Relaxed structures from a DFT study of one added water molecule (whole or as two hydroxyls) in amorphous Ga-Zn oxide (Ga:Zn = 1:5)

They can include metastable forms and reference structures, such as a clean host or a free molecule. Learned potentials proposed many of the starting structures, and made any amorphous part.

A periodic cell (Ga12H2O79Zn60), relaxed in r2SCAN:
153
Lattice="12.428 0 0 0 12.428 0 0 0 12.428" pbc="T T T"
Zn 2.946 1.579 0.1
O 5.888 7.525 0.132
Zn 4.928 9.222 0.165
O 0.12 8.068 0.412
O 3.326 3.537 0.47
O 0.496 11.67 0.473
O 9.79 3.439 0.607
O 6.249 3.594 0.62
Zn 5.987 5.609 0.653
Zn 6.587 12.095 0.743
Zn 7.606 7.784 1.016
Zn 2.557 11.238 1.047
Zn 1.935 4.795 1.148
Zn 0.128 9.875 1.105
O 8.704 11.699 1.053
Zn 8.041 2.713 1.161
Zn 9.475 5.349 1.237
O 0.002 4.957 1.313
Ga 9.259 10.016 1.382
O 2.311 6.884 1.622
O 4.086 10.072 1.624
O 7.755 5.965 1.678
O 2.464 0.704 1.751
Zn 0.519 0.478 2.015
Zn 4.744 3.516 1.987
Zn 11.235 3.552 1.958
Zn 0.297 6.885 1.998
O 10.898 9.867 2.14
Zn 2.906 8.671 2.432
O 8.012 9.143 2.406
O 5.161 5.361 2.496
O 1.545 10.007 2.468
O 6.345 12.295 2.634
O 12.097 2.095 2.792
Zn 8.325 0.088 2.889
O 8.094 2.079 2.955
O 2.4 4.34 3.099
Zn 3.435 6.009 3.077
Zn 4.966 10.978 3.113
O 10.036 4.644 3.199
Zn 3.281 1.013 3.511
Zn 6.888 5.532 3.48
O 4.666 2.467 3.582
O 11.925 7.05 3.659
Ga 11.149 10.768 3.71
Zn 0.917 3.25 3.845
O 0.086 12.028 3.772
Zn 6.347 1.592 3.861
O 3.603 7.703 3.95
O 9.743 11.941 4.004
Zn 11.055 1.036 4.121
Ga 7.611 9.005 4.138
Zn 1.819 11.008 4.181
Zn 8.878 3.325 4.284
O 3.625 11.746 4.279
Ga 11.066 5.617 4.393
O 7.027 7.25 4.443
O 5.975 9.838 4.419
Zn 3.453 3.568 4.683
O 2.12 2.013 4.787
O 7.352 4.301 4.903
Zn 5.276 7.96 4.924
O 12.272 4.351 5.116
O 11.205 9.825 5.252
O 6.966 0.652 5.409
O 10.023 2.076 5.356
Zn 11.934 8.065 5.365
Zn 6.301 11.361 5.545
Zn 2.584 8.08 5.571
O 8.521 9.1 5.722
O 1.827 9.842 5.72
O 10.362 6.618 5.824
Zn 8.461 7.053 5.937
O 2.959 4.564 6.21
O 1.016 7.213 6.238
Zn 8.633 0.985 6.323
Zn 11.352 3.096 6.41
Zn 1.153 5.236 6.366
Ga 9.82 10.182 6.444
Zn 1.935 1.38 6.546
O 4.283 7.881 6.559
Zn 6.941 4.46 6.774
O 7.313 6.356 7.255
O 5.9 10.774 7.3
O 8.954 11.626 7.254
O 1.137 12.204 7.299
O 10.069 4.146 7.391
Ga 1.866 10.545 7.363
O 0.456 2.489 7.521
O 7.675 2.537 7.628
Zn 3.678 3.562 7.699
Zn 10.651 5.938 7.723
O 3.56 1.483 7.835
Zn 4.471 6.378 7.76
Zn 4.943 9.193 7.83
O 5.297 4.603 7.928
O 10.763 9.515 7.887
Zn 4.536 12.157 7.961
O 0.124 5.59 8.144
Zn 12.179 0.803 8.213
Zn 1.196 7.275 8.214
O 10.299 1.434 8.364
O 3.457 10.534 8.368
Ga 9.279 2.97 8.492
Zn 7.369 11.001 8.581
Zn 6.47 1.713 8.806
O 1.188 9.309 8.752
O 2.849 6.587 8.897
Ga 7.333 7.181 8.903
Zn 0.392 3.847 8.995
O 9.456 6.714 9.036
O 5.475 7.724 9.021
Zn 9.876 12.131 9.046
Ga 11.966 10.006 9.228
O 2.431 3.713 9.309
Zn 9.725 8.583 9.274
O 7.825 9.019 9.27
O 5.902 12.414 9.353
Zn 2.623 1.773 9.504
O 11.846 11.805 9.57
Zn 5.87 4.651 9.851
Zn 2.805 9.683 10.04
O 5.638 2.786 10.128
O 9.054 3.518 10.24
Ga 2.759 5.311 10.203
O 8.559 11.484 10.229
O 7.173 5.964 10.341
Zn 9.062 5.498 10.53
O 11.122 9.093 10.522
O 11.918 3.675 10.695
Zn 4.953 7.218 10.804
O 1.821 1.052 10.998
Zn 4.972 11.875 10.962
O 4.401 5.324 11.084
Zn 7.805 9.849 11.08
H 2.536 12.029 11.087
Zn 0.004 0.231 11.314
Ga 10.41 2.86 11.331
O 3.083 11.219 11.32
O 3.424 8.459 11.364
O 1.544 5.732 11.516
O 10.704 1.09 11.563
Zn 9.043 0.174 11.764
Ga 5.989 2.231 11.797
Zn 12.098 5.249 11.788
O 6.175 10.6 11.905
O 10.28 6.071 12.007
Zn 10.776 7.95 11.972
H 3.775 4.049 12.175
Zn 1.949 7.537 12.189
O 4.792 0.916 12.272
O 7.519 1.307 12.271
O 8.959 8.846 12.378

A periodic cell (Ga12H2O79Zn60), relaxed in HSE06:
153
Lattice="12.428 0 0 0 12.428 0 0 0 12.428" pbc="T T T"
Zn 2.947 1.582 0.099
O 5.891 7.532 0.131
Zn 4.927 9.231 0.158
O 0.116 8.075 0.417
O 3.328 3.545 0.465
O 0.492 11.665 0.473
O 9.791 3.44 0.602
O 6.253 3.596 0.63
Zn 6.002 5.618 0.672
Zn 6.598 12.099 0.747
Zn 7.607 7.792 1.015
Zn 0.121 9.878 1.125
Zn 2.559 11.237 1.057
O 8.712 11.696 1.056
Zn 8.044 2.711 1.161
Zn 1.935 4.795 1.151
Zn 9.48 5.351 1.235
O 0.004 4.948 1.311
Ga 9.26 10.018 1.392
O 2.306 6.881 1.621
O 4.089 10.064 1.626
O 2.464 0.703 1.746
O 7.766 5.976 1.68
Zn 0.524 0.469 2.019
Zn 4.742 3.524 1.99
Zn 11.232 3.543 1.953
Zn 0.293 6.876 1.991
O 10.891 9.873 2.153
Zn 2.909 8.67 2.43
O 8.019 9.144 2.411
O 5.164 5.363 2.5
O 1.551 10.007 2.466
O 6.349 12.287 2.634
O 12.099 2.093 2.788
Zn 8.328 0.092 2.888
O 8.092 2.078 2.954
O 2.406 4.342 3.099
Zn 3.438 6.016 3.069
Zn 4.968 10.974 3.115
O 10.041 4.64 3.193
Zn 3.28 1.015 3.507
Zn 6.891 5.542 3.485
O 4.671 2.462 3.577
O 11.911 7.039 3.649
Ga 11.147 10.769 3.72
Zn 0.92 3.246 3.843
O 0.083 12.02 3.771
Zn 6.346 1.575 3.859
O 3.597 7.705 3.95
O 9.747 11.939 4.001
Zn 11.053 1.032 4.11
Ga 7.611 9 4.136
Zn 1.821 11.002 4.186
Zn 8.875 3.322 4.282
O 3.622 11.747 4.264
Ga 11.063 5.61 4.387
O 7.02 7.257 4.446
O 5.99 9.845 4.42
Zn 3.446 3.553 4.676
O 2.116 2.006 4.787
O 7.365 4.316 4.908
Zn 5.267 7.982 4.916
O 12.27 4.351 5.107
O 10.032 2.076 5.35
O 11.203 9.821 5.255
O 6.983 0.643 5.403
Zn 11.921 8.05 5.352
Zn 2.588 8.084 5.577
Zn 6.326 11.353 5.566
O 8.531 9.097 5.708
O 1.839 9.846 5.73
O 10.354 6.603 5.814
Zn 8.451 7.055 5.937
O 2.952 4.548 6.205
O 1.015 7.217 6.233
Zn 8.644 0.984 6.326
Zn 11.354 3.098 6.406
Zn 1.152 5.24 6.355
Ga 9.82 10.175 6.441
Zn 1.932 1.385 6.555
O 4.29 7.881 6.556
Zn 6.944 4.466 6.779
O 8.948 11.609 7.248
O 7.319 6.361 7.268
O 5.896 10.771 7.309
O 1.13 12.199 7.291
O 10.083 4.131 7.406
Ga 1.859 10.546 7.368
O 0.449 2.479 7.53
O 7.678 2.536 7.637
Zn 3.672 3.574 7.702
Zn 10.649 5.927 7.714
O 3.555 1.485 7.838
Zn 4.477 6.391 7.772
Zn 4.932 9.191 7.83
O 5.294 4.607 7.928
O 10.757 9.527 7.891
Zn 4.528 12.151 7.972
O 0.125 5.592 8.135
Zn 12.164 0.788 8.196
Zn 1.196 7.273 8.207
O 10.282 1.412 8.338
O 3.447 10.531 8.367
Ga 9.283 2.955 8.491
Zn 7.369 10.994 8.582
Zn 6.469 1.724 8.819
O 1.179 9.319 8.755
O 2.846 6.589 8.897
Ga 7.329 7.181 8.914
Zn 0.383 3.854 8.99
O 9.461 6.707 9.029
O 5.476 7.729 9.031
Zn 9.876 12.111 9.038
Ga 11.959 10.002 9.231
O 2.424 3.723 9.309
Zn 9.726 8.571 9.261
O 7.827 9.014 9.282
O 5.896 12.421 9.348
Zn 2.611 1.791 9.502
O 11.842 11.797 9.568
Zn 5.861 4.66 9.853
Zn 2.794 9.7 10.048
O 5.66 2.797 10.146
O 9.069 3.51 10.232
Ga 2.752 5.316 10.199
O 8.557 11.49 10.231
O 7.179 5.963 10.339
Zn 9.067 5.493 10.518
O 11.123 9.074 10.509
O 11.916 3.671 10.695
Zn 4.936 7.22 10.811
O 1.825 1.05 10.995
Zn 4.985 11.888 10.97
O 4.388 5.327 11.076
Zn 7.813 9.855 11.085
H 2.544 12.039 11.09
Zn 0.006 0.227 11.315
Ga 10.412 2.859 11.33
O 3.09 11.233 11.315
O 3.413 8.466 11.367
O 1.538 5.737 11.504
O 10.704 1.093 11.556
Zn 9.045 0.175 11.768
Ga 5.994 2.24 11.81
Zn 12.098 5.24 11.79
O 6.178 10.606 11.908
O 10.281 6.072 12.004
Zn 10.776 7.952 11.973
H 3.772 4.058 12.176
Zn 1.939 7.53 12.189
O 4.795 0.931 12.269
O 7.519 1.307 12.275
O 8.965 8.857 12.387

A periodic cell (Ga12O78Zn60), relaxed in r2SCAN:
150
Lattice="12.428 0 0 0 12.428 0 0 0 12.428" pbc="T T T"
Zn 2.949 1.675 0.137
O 5.888 7.686 0.105
Zn 4.831 9.353 0.099
O 3.161 3.653 0.405
O 0.153 8.118 0.416
O 9.8 3.504 0.632
Zn 5.938 5.683 0.557
O 0.617 11.649 0.616
O 6.31 3.615 0.655
Zn 2.653 11.449 0.715
Zn 6.738 12.134 0.7
Zn 7.594 7.886 0.984
O 8.808 11.763 1.074
Zn 8.084 2.705 1.176
Zn 9.449 5.398 1.166
O 12.412 4.978 1.331
Zn 0.25 9.867 1.264
Zn 1.854 4.652 1.432
Ga 9.319 10.063 1.401
O 7.748 6.048 1.619
O 2.292 6.871 1.622
O 3.87 10.098 1.598
O 2.542 0.737 1.812
Zn 4.703 3.585 1.86
Zn 11.23 3.546 1.99
Zn 0.293 6.922 1.999
Zn 0.617 0.506 2.139
O 10.939 9.89 2.183
O 5.166 5.412 2.44
O 8.038 9.207 2.399
Zn 2.768 8.691 2.456
O 6.39 12.3 2.578
Zn 8.394 0.057 2.934
O 12.12 2.121 2.874
O 1.261 9.748 2.93
Zn 4.995 10.969 2.909
O 8.137 2.045 2.973
Zn 3.469 6.053 3.049
O 10.045 4.627 3.223
O 2.359 4.417 3.313
Zn 6.902 5.602 3.422
O 4.659 2.57 3.511
Zn 3.358 1.05 3.554
Zn 6.321 1.62 3.741
O 11.915 6.979 3.666
Ga 11.305 10.745 3.756
O 0.16 12.087 3.889
Zn 0.918 3.204 4.003
O 3.551 7.73 3.957
Ga 7.598 9.097 4.137
O 9.801 11.863 4.089
Zn 11.072 1.015 4.21
Zn 1.953 11.016 4.24
Zn 8.909 3.324 4.275
O 5.936 9.888 4.324
O 3.829 11.782 4.326
Ga 11.065 5.562 4.435
O 7.009 7.318 4.421
Zn 3.496 3.589 4.767
Zn 5.232 8.079 4.823
O 2.193 1.994 4.881
O 7.445 4.407 4.887
O 12.274 4.34 5.239
Zn 11.912 8.056 5.269
O 11.276 9.845 5.346
O 6.719 0.728 5.384
O 10.004 2.065 5.411
Zn 5.697 11.544 5.417
Zn 2.573 8.081 5.601
O 8.574 9.11 5.689
O 10.344 6.597 5.841
O 2.047 9.913 5.809
Zn 8.433 7.053 5.872
Zn 8.432 1.017 6.206
O 0.981 7.256 6.271
Ga 9.775 10.341 6.344
O 2.978 4.513 6.359
Zn 1.202 5.269 6.414
Zn 11.379 3.031 6.519
O 4.318 7.822 6.536
Zn 1.952 1.453 6.673
Zn 7.108 4.328 6.766
O 8.787 11.724 7.14
O 7.235 6.397 7.226
O 5.786 10.8 7.203
O 10.078 4.116 7.443
Zn 5.149 6.357 7.393
Ga 1.881 10.615 7.426
O 1.135 12.262 7.407
O 7.751 2.51 7.629
O 0.52 2.564 7.682
Zn 10.673 5.894 7.709
Zn 4.877 9.206 7.805
Zn 3.739 3.62 7.904
O 5.446 4.539 7.917
O 3.569 1.491 7.975
O 10.622 10.059 8.033
Zn 4.536 12.172 8.035
O 0.201 5.674 8.228
Zn 0.743 7.49 8.221
O 3.458 10.546 8.429
Zn 7.324 11.022 8.444
Zn 12.275 0.866 8.469
O 10.39 1.384 8.509
Ga 9.351 2.896 8.555
O 1.155 9.318 8.705
Zn 6.522 1.715 8.824
O 9.442 6.788 8.912
Ga 7.399 7.245 8.902
Zn 9.9 11.991 8.874
O 5.467 7.699 8.962
Zn 9.741 8.669 9.146
Zn 0.628 3.958 9.163
O 7.827 9.092 9.225
Ga 12.006 10.093 9.341
O 5.998 12.4 9.339
Zn 2.631 1.665 9.624
O 2.635 3.731 9.573
O 11.977 11.829 9.802
Zn 6.011 4.703 9.858
O 5.748 2.845 10.125
Zn 2.847 9.862 10.149
O 8.675 11.503 10.239
O 9.102 3.544 10.263
O 7.287 6.039 10.325
O 11.331 8.702 10.257
Zn 9.174 5.549 10.478
O 11.917 3.784 10.698
Zn 4.976 7.312 10.777
Zn 5.006 11.971 10.973
O 1.666 1.404 11.144
Zn 7.83 9.935 11.059
Ga 3.032 4.62 11.171
O 4.678 5.427 11.206
O 1.606 5.769 11.348
O 3.392 8.424 11.283
O 3.261 11.276 11.326
Ga 10.47 2.908 11.374
Zn 0.103 0.3 11.488
Zn 9.16 0.213 11.728
O 10.803 1.174 11.758
Ga 6.048 2.291 11.81
Zn 12.183 5.324 11.809
O 6.224 10.653 11.934
O 10.335 6.125 11.977
Zn 10.816 8.024 11.959
O 7.586 1.335 12.233
Zn 1.971 7.485 12.168
O 4.798 1.041 12.266
O 9.045 8.934 12.351

A periodic cell (Ga12H2O79Zn60), relaxed in r2SCAN:
153
Lattice="12.428 0 0 0 12.428 0 0 0 12.428" pbc="T T T"
Zn 2.969 1.579 0.001
O 5.747 7.778 0.163
Zn 4.924 9.542 0.19
O 3.226 3.495 0.305
O 0.12 8.088 0.421
Zn 5.876 5.623 0.517
O 0.687 11.521 0.528
O 9.789 3.439 0.6
O 6.25 3.557 0.669
Zn 2.731 11.407 0.672
Zn 6.649 12.199 0.816
Zn 7.51 7.852 0.983
O 8.783 11.782 1.139
Zn 8.029 2.748 1.188
Zn 1.898 4.632 1.225
Zn 9.434 5.379 1.193
Zn 0.218 9.808 1.333
O 12.423 4.915 1.375
Ga 9.263 10.058 1.392
O 7.681 5.999 1.534
O 2.289 6.97 1.639
O 2.565 0.705 1.706
O 3.896 10.127 1.739
Zn 4.65 3.521 1.896
Zn 0.656 0.474 2
Zn 11.177 3.544 1.984
Zn 0.298 6.818 1.952
O 10.891 10.037 2.178
O 5.137 5.37 2.391
O 8.009 9.177 2.391
Zn 2.82 8.71 2.509
O 12.212 2.133 2.7
O 6.366 12.315 2.712
Zn 8.376 0.147 2.949
O 8.124 2.121 2.99
Zn 3.47 6.082 3.002
O 2.492 4.362 3.106
O 1.144 9.52 3.096
O 9.998 4.662 3.155
Zn 4.963 10.999 3.167
Zn 6.848 5.524 3.367
Zn 3.34 1.05 3.478
O 11.705 7.084 3.489
O 4.727 2.506 3.579
Zn 0.977 3.298 3.811
Ga 11.16 10.91 3.757
O 0.158 12.106 3.759
Zn 6.402 1.622 3.936
O 3.634 7.716 3.985
Zn 11.215 1.184 4.088
Ga 7.679 8.975 4.128
O 9.805 12.12 4.162
Zn 8.878 3.386 4.315
Zn 1.84 11.034 4.26
O 3.608 11.788 4.299
Ga 11.029 5.654 4.364
O 7.006 7.239 4.351
O 6.074 9.885 4.447
Zn 0.158 8.454 4.537
Zn 3.52 3.587 4.718
O 2.159 2.049 4.754
O 7.352 4.4 4.901
Zn 5.314 8.019 4.876
O 12.335 4.428 5.052
O 11.363 9.847 5.201
O 10.168 2.207 5.333
O 7.231 0.651 5.431
Zn 6.483 11.386 5.572
Zn 2.728 8.112 5.691
O 8.659 8.92 5.668
O 10.11 6.2 5.838
Zn 8.331 6.869 5.848
O 1.941 9.867 5.815
O 1.001 7.292 5.907
Zn 9.078 0.637 6.109
O 2.977 4.552 6.26
Zn 1.23 5.367 6.265
Zn 11.531 3.153 6.372
Zn 2.026 1.457 6.535
Ga 10.029 9.845 6.452
O 4.428 7.949 6.581
Zn 6.911 4.473 6.794
O 9.207 11.32 7.249
O 1.136 12.284 7.214
O 7.165 6.423 7.284
O 6.002 10.83 7.321
Ga 1.936 10.68 7.4
O 0.595 2.531 7.601
O 7.703 2.868 7.718
Zn 10.673 5.914 7.661
Zn 4.734 6.434 7.71
Zn 0.401 7.815 7.669
O 11.085 9.083 7.835
O 3.582 1.522 7.851
Zn 3.631 3.661 7.863
O 10.682 4.01 7.878
Zn 4.994 9.286 7.866
O 5.294 4.627 7.993
Zn 4.643 12.261 7.994
Zn 12.176 0.85 8.141
O 10.199 1.294 8.076
O 0.279 5.843 8.069
O 3.528 10.659 8.384
Ga 9.373 2.923 8.481
H 1.996 6.136 8.647
Zn 7.485 10.996 8.572
O 2.83 6.648 8.678
O 1.207 9.429 8.702
Zn 6.567 1.861 8.826
Ga 7.363 7.217 8.943
Zn 0.258 4.004 8.962
O 9.475 6.635 8.984
Zn 9.926 12.092 9.032
O 5.498 7.805 9.079
O 6.061 0.097 9.323
Zn 9.819 8.466 9.306
O 7.947 9.018 9.276
Ga 12 10.035 9.276
Zn 2.502 1.711 9.457
O 2.531 3.704 9.533
H 2.826 7.187 9.547
O 11.867 11.833 9.521
Zn 5.97 4.714 9.877
Zn 2.851 9.786 10.043
O 5.651 2.861 10.165
O 8.623 11.507 10.234
O 9.109 3.423 10.252
O 7.272 6.015 10.386
Zn 9.132 5.424 10.509
O 11.092 9.176 10.554
O 11.968 3.658 10.727
O 3.042 8.057 10.798
Zn 4.901 7.376 10.866
Zn 5.145 11.904 10.915
O 1.802 0.988 10.993
Ga 3.065 4.527 11.104
Zn 7.898 9.865 11.089
O 4.657 5.446 11.243
Zn 0.086 0.163 11.356
Ga 10.468 2.825 11.367
O 3.637 10.782 11.476
O 10.781 1.042 11.571
O 1.636 5.556 11.662
Zn 9.069 0.192 11.793
Ga 6 2.249 11.814
Zn 12.144 5.204 11.843
O 10.338 6.071 11.983
Zn 10.789 7.977 12.014
O 6.392 10.705 11.993
Zn 1.908 7.44 12.165
O 4.837 0.896 12.258
O 7.561 1.339 12.272
O 8.999 8.858 12.409

A periodic cell (Ga12H2O79Zn60), relaxed in HSE06:
153
Lattice="12.428 0 0 0 12.428 0 0 0 12.428" pbc="T T T"
O 5.752 7.813 0.172
Zn 4.953 9.574 0.225
O 3.215 3.496 0.323
Zn 5.891 5.6 0.544
O 0.121 8.077 0.459
O 0.678 11.503 0.517
O 9.789 3.441 0.608
O 6.249 3.535 0.67
Zn 2.711 11.399 0.673
Zn 6.67 12.2 0.782
Zn 7.529 7.851 0.961
O 8.785 11.782 1.099
Zn 8.033 2.731 1.167
Zn 1.889 4.638 1.249
Zn 9.433 5.374 1.19
O 12.421 4.946 1.386
Zn 0.211 9.804 1.363
Ga 9.258 10.064 1.358
O 7.681 6.003 1.521
O 2.307 6.968 1.646
O 2.539 0.712 1.67
O 3.875 10.128 1.73
Zn 4.648 3.508 1.885
Zn 0.633 0.479 1.974
Zn 11.182 3.561 1.984
Zn 0.311 6.844 2.018
O 10.868 10.017 2.16
O 5.142 5.349 2.396
O 7.997 9.196 2.351
Zn 2.81 8.713 2.53
O 12.193 2.136 2.698
O 6.355 12.31 2.666
Zn 8.362 0.147 2.905
O 8.122 2.118 2.972
Zn 3.483 6.075 3
O 2.464 4.378 3.127
O 1.128 9.491 3.114
O 10.012 4.679 3.159
Zn 4.948 11.011 3.152
Zn 6.848 5.532 3.376
Zn 3.299 1.041 3.453
O 4.692 2.483 3.545
O 11.809 7.073 3.608
Ga 11.148 10.888 3.731
O 0.131 12.093 3.718
Zn 0.958 3.29 3.825
Zn 6.377 1.628 3.881
O 3.691 7.717 3.954
Zn 11.186 1.162 4.062
Ga 7.66 9.002 4.081
O 9.786 12.103 4.11
Zn 1.811 11.027 4.234
Zn 8.872 3.393 4.295
O 7.029 7.26 4.326
O 3.578 11.782 4.269
Ga 11.039 5.646 4.391
O 6.061 9.895 4.417
O 2.126 2.022 4.746
Zn 3.499 3.552 4.699
Zn 0.16 8.455 4.742
O 7.329 4.373 4.881
Zn 5.346 8.022 4.892
O 12.309 4.384 5.081
O 11.318 9.876 5.203
O 10.15 2.181 5.33
O 7.144 0.67 5.386
Zn 2.764 8.12 5.618
O 8.623 9.003 5.623
Zn 6.449 11.387 5.564
O 10.085 6.205 5.824
Zn 8.351 6.957 5.842
O 1.902 9.844 5.78
Zn 8.984 0.682 6.015
O 1.113 7.253 6.021
O 2.981 4.485 6.257
Zn 1.23 5.306 6.278
Zn 11.498 3.119 6.407
Ga 9.947 9.982 6.416
Zn 2 1.439 6.533
O 4.432 7.961 6.575
Zn 6.937 4.503 6.783
O 7.181 6.454 7.247
O 9.082 11.463 7.171
O 1.113 12.251 7.197
O 5.963 10.855 7.308
Ga 1.903 10.645 7.366
Zn 10.685 5.962 7.639
O 0.601 2.501 7.672
O 7.712 2.854 7.714
O 3.552 1.531 7.839
Zn 3.715 3.614 7.829
Zn 4.653 6.459 7.758
Zn 4.994 9.298 7.847
O 10.626 4.024 7.859
O 10.865 9.355 7.867
O 5.321 4.665 7.983
Zn 1.121 7.471 7.985
Zn 4.598 12.272 7.988
O 0.207 5.75 8.057
Zn 12.194 0.807 8.198
O 10.268 1.327 8.204
O 3.496 10.656 8.347
Ga 9.363 2.914 8.507
Zn 7.453 11.04 8.553
O 2.812 6.619 8.689
O 1.235 9.382 8.704
Zn 6.563 1.86 8.82
Zn 0.087 4.005 8.946
H 2.475 5.736 8.894
Ga 7.376 7.232 8.899
O 9.442 6.654 8.957
Zn 9.939 12.046 8.966
O 5.498 7.83 9.07
Ga 11.989 9.97 9.216
O 6.025 0.102 9.307
Zn 9.793 8.492 9.267
O 7.91 9.04 9.257
Zn 2.386 1.839 9.414
O 2.655 3.785 9.537
O 11.876 11.762 9.545
Zn 5.977 4.727 9.865
H 2.875 7.425 10.011
Zn 2.816 9.854 10.023
O 5.697 2.881 10.164
O 8.633 11.509 10.2
O 9.115 3.454 10.265
O 7.251 6.064 10.369
Zn 9.123 5.459 10.49
O 11.195 9.003 10.489
O 11.962 3.654 10.752
O 3.034 8.05 10.788
O 1.775 1.014 10.95
Zn 5.064 7.356 10.862
Zn 5.126 11.907 10.911
Zn 7.898 9.878 11.058
Ga 3.103 4.532 11.151
Zn 0.077 0.139 11.337
O 4.683 5.464 11.28
Ga 10.459 2.826 11.376
O 3.621 10.751 11.473
O 10.787 1.054 11.597
O 1.65 5.555 11.661
Zn 9.079 0.196 11.751
Ga 6 2.246 11.804
Zn 12.144 5.2 11.859
O 10.33 6.064 11.984
Zn 10.801 7.961 12.009
O 6.386 10.717 11.963
O 4.814 0.912 12.22
O 7.559 1.335 12.244
Zn 1.869 7.406 12.205
Zn 2.943 1.582 12.39
O 9.007 8.872 12.377
